Relaxed surfaces of CdZn2S3 (Cmc21)

Miller indices refer to the conventional cell with roughly a = 11.8 Å, b = 6.8 Å, c = 6.4 Å. A slab's termination, or an adsorbate's site, needn't be the most stable one. Unless it was free, the lattice is the bulk crystal's, which may come from another functional.

A (100) slab (4 Cd, 12 S and 8 Zn atoms), relaxed in r2SCAN:
24
Lattice="6.3963 0 0 0 6.7992 0 0 0 24.4557" pbc="T T F"
S 5.52 2.262 7.088
S 2.322 4.537 7.088
Zn 3.41 2.68 7.716
Zn 0.212 4.119 7.716
Cd 6.32 1.16 9.199
Cd 3.122 5.639 9.199
S 2.482 1.3 9.302
S 5.68 5.499 9.302
Zn 3.152 2.299 11.324
S 5.499 2.319 11.346
S 2.301 4.481 11.346
Zn 6.35 4.5 11.324
S 2.301 1.081 13.11
Zn 6.35 1.1 13.132
Zn 3.152 5.699 13.132
S 5.499 5.718 13.11
S 5.68 2.099 15.153
S 2.482 4.7 15.153
Cd 3.122 2.239 15.257
Cd 6.32 4.56 15.257
Zn 0.212 0.72 16.739
Zn 3.41 6.079 16.739
S 2.322 1.137 17.368
S 5.52 5.662 17.368

A (110) slab (4 Cd, 12 S and 8 Zn atoms), relaxed in r2SCAN with the first 8 atoms held:
24
Lattice="6.3963 0 0 0 6.797 0 0 0 24.4501" pbc="T T F"
S 2.337 3.808 11.244
Zn 6.394 3.916 11.246
Cd 3.185 6.202 11.287
S 5.73 6.153 11.372
S 5.536 2.748 13.078
Zn 6.394 0.582 13.247
Zn 3.196 2.805 13.17
S 2.337 0.639 13.339
S 5.569 6.222 7.098
S 2.363 3.957 7.344
Zn 3.452 5.879 7.742
Zn 0.205 4.364 7.8
S 2.522 0.629 9.161
Cd 6.361 0.582 9.189
Zn 3.163 2.892 9.228
S 5.527 2.982 9.285
S 2.53 4.022 15.045
Cd 6.37 3.975 15.188
Zn 3.15 6.276 15.229
S 5.521 6.383 15.178
Zn 0.256 0.894 16.693
Cd 3.467 2.449 16.785
S 2.351 0.307 17.229
S 5.812 2.855 17.379

A (010) slab (6 Cd, 18 S and 12 Zn atoms), relaxed in r2SCAN:
36
Lattice="6.3963 0 0 0 11.7714 0 0 0 22.461" pbc="T T F"
S 5.551 2.104 7.039
S 5.551 9.667 7.039
S 5.8 5.886 7.222
Zn 3.488 1.98 7.803
Cd 3.456 5.886 7.82
Zn 3.488 9.791 7.803
Cd 6.283 0 8.191
S 2.466 0 8.307
Zn 6.287 3.896 8.284
Zn 6.287 7.875 8.284
S 2.276 3.786 8.504
S 2.276 7.986 8.504
S 5.464 3.791 10.533
S 5.464 7.98 10.533
S 5.669 0 10.737
Zn 3.12 3.887 10.723
Zn 3.12 7.884 10.723
Cd 3.119 0 10.812
Cd 6.317 5.886 11.649
Zn 6.319 1.998 11.738
S 2.471 5.886 11.724
Zn 6.319 9.773 11.738
S 2.266 2.095 11.928
S 2.266 9.677 11.928
S 5.474 2.1 13.957
S 5.474 9.671 13.957
Zn 3.089 1.99 14.177
S 5.664 5.886 14.154
Zn 3.089 9.782 14.177
Cd 3.084 5.886 14.269
Cd 0.258 0 14.641
Zn 0.289 3.906 14.658
Zn 0.289 7.866 14.658
S 2.602 0 15.239
S 2.352 3.782 15.422
S 2.352 7.99 15.422

A (310) slab (8 Cd, 24 S and 16 Zn atoms), relaxed in r2SCAN:
48
Lattice="6.3963 0 0 0 11.7753 0 0 0 25.8646" pbc="T T F"
S 2.632 7 7.025
S 2.383 2.803 7.051
S 2.376 10.791 7.266
Cd 0.323 6.927 7.741
Zn 0.312 2.844 7.796
Zn 0.258 10.832 7.87
Zn 3.09 0.972 8.255
S 5.496 0.976 8.292
Cd 3.114 4.869 8.274
Zn 3.104 8.862 8.298
S 5.685 4.766 8.493
S 5.493 8.968 8.501
S 2.29 8.696 10.542
S 2.478 1.098 10.557
Cd 6.332 1.016 10.741
Zn 6.35 8.79 10.703
S 2.298 4.903 10.754
Zn 6.354 4.897 10.757
Zn 3.131 6.86 11.703
S 5.48 6.858 11.668
Zn 3.124 2.978 11.773
Cd 3.112 10.747 11.784
S 5.469 3.078 11.913
S 5.662 10.654 11.916
S 2.464 6.997 13.948
S 2.271 2.798 13.952
Zn 6.322 2.898 14.092
Cd 6.31 6.904 14.08
S 2.282 10.793 14.197
Zn 6.329 10.791 14.162
Zn 3.156 0.979 15.108
S 5.496 0.973 15.111
Cd 3.134 4.86 15.123
Zn 3.152 8.861 15.162
S 5.676 4.777 15.308
S 5.488 8.955 15.322
S 2.487 1.109 17.372
S 2.295 8.683 17.363
Cd 6.312 1.007 17.591
S 2.298 4.9 17.572
Zn 6.288 4.904 17.61
Zn 6.302 8.789 17.566
Zn 3.456 6.819 17.994
Zn 3.51 3.031 18.069
Cd 3.521 10.724 18.123
S 5.575 6.86 18.599
S 5.581 3.073 18.813
S 5.83 10.651 18.84
